Relaxed structures: Pm-3m PrCd(110) on Cc Cu2GeSe3(010)

2 cells of PrCd(110) on 1 of Cu2GeSe3(010), with [1-1-1] along [100]; the film is strained by +2.2% and +1.3% in the plane and −1.7% along its normal. The learned potential PET-MAD placed the film on the substrate, for up to three pairs of terminations. DFT then relaxed up to 6 Å on each side of the interface, with the rest of the substrate held and the rest of the film rigid, and the same atoms of each slab alone.

The interface (10 Cd, 16 Cu, 8 Ge, 10 Pr and 24 Se atoms), relaxed in r2SCAN+rVV10:
68
Lattice="6.7544 0 0 2.2289 6.4211 0 0 0 48" pbc="T T F"
Se 4.342 0.842 6.523
Se 2.066 3.983 6.618
Ge 4.053 3.005 7.288
Cu 8.474 6.187 7.415
Cu 3.401 0.118 8.617
Cu 7.79 3.293 8.694
Se 5.524 4.112 8.726
Se 1.08 0.874 8.762
Ge 6.646 0.155 10.663
Se 4.372 0.816 10.703
Cu 4.47 3.204 10.689
Se 2.186 4.075 10.687
Cu 3.364 0 12.7
Se 1.094 0.86 12.692
Ge 7.739 3.352 12.716
Se 5.472 4.036 12.69
Cu 6.667 0.034 14.606
Se 4.432 0.865 14.646
Se 2.169 4.075 14.634
Cu 4.404 3.244 14.674
Ge 3.247 0.141 16.564
Se 0.981 0.826 16.59
Cu 7.855 3.211 16.58
Se 5.585 4.07 16.588
Cu 6.741 0 18.591
Se 4.471 0.86 18.583
Ge 4.362 3.352 18.608
Se 2.095 4.036 18.582
Cu 3.29 0.034 20.498
Se 1.054 0.865 20.538
Se 5.546 4.075 20.525
Cu 7.782 3.244 20.565
Ge 6.624 0.141 22.455
Se 4.358 0.826 22.481
Cu 4.478 3.211 22.472
Se 2.208 4.07 22.48
Se 5.473 4.039 24.443
Cu 5.553 6.399 24.43
Se 1.091 0.847 24.468
Ge 7.743 3.357 24.557
Cu 6.607 0.002 26.324
Se 4.402 0.849 26.339
Cu 4.382 3.204 26.362
Se 2.167 4.056 26.565
Se 1.033 0.808 28.295
Se 5.481 4.087 28.325
Ge 3.668 0.33 28.555
Cu 7.831 3.299 28.596
Pr 3.447 5.007 30.244
Pr 5.711 1.789 30.341
Cd 2.304 1.975 30.702
Cd 6.975 4.899 30.714
Cd 0.28 0.256 33.07
Cd 4.72 3.549 33.063
Pr 3.594 0.27 33.211
Pr 1.304 3.452 33.285
Cd 2.366 1.806 35.845
Pr 5.743 1.806 35.845
Pr 3.481 5.016 35.845
Cd 6.858 5.016 35.845
Pr 3.494 0.195 38.513
Pr 1.231 3.405 38.513
Cd 0.118 0.202 38.732
Cd 4.61 3.412 38.732
Cd 2.372 1.811 41.174
Cd 6.864 5.022 41.174
Pr 5.746 1.809 41.366
Pr 3.483 5.019 41.366

The strained slab of Pm-3m PrCd(110) alone (10 Cd and 10 Pr atoms), relaxed in r2SCAN+rVV10:
20
Lattice="6.7544 0 0 2.2289 6.4211 0 0 0 25.6" pbc="T T F"
Pr 5.688 1.755 7.519
Pr 3.435 4.98 7.525
Cd 2.31 1.774 7.568
Cd 6.814 4.962 7.568
Cd 6.806 0.152 10.107
Cd 4.55 3.353 10.102
Pr 3.431 0.146 10.162
Pr 1.174 3.361 10.168
Cd 2.3 1.751 12.812
Pr 5.678 1.751 12.812
Pr 3.415 4.962 12.812
Cd 6.792 4.962 12.812
Pr 3.428 0.14 15.48
Pr 1.166 3.351 15.48
Cd 0.052 0.147 15.699
Cd 4.544 3.358 15.699
Cd 2.307 1.757 18.14
Cd 6.798 4.967 18.14
Pr 5.68 1.754 18.332
Pr 3.418 4.965 18.332
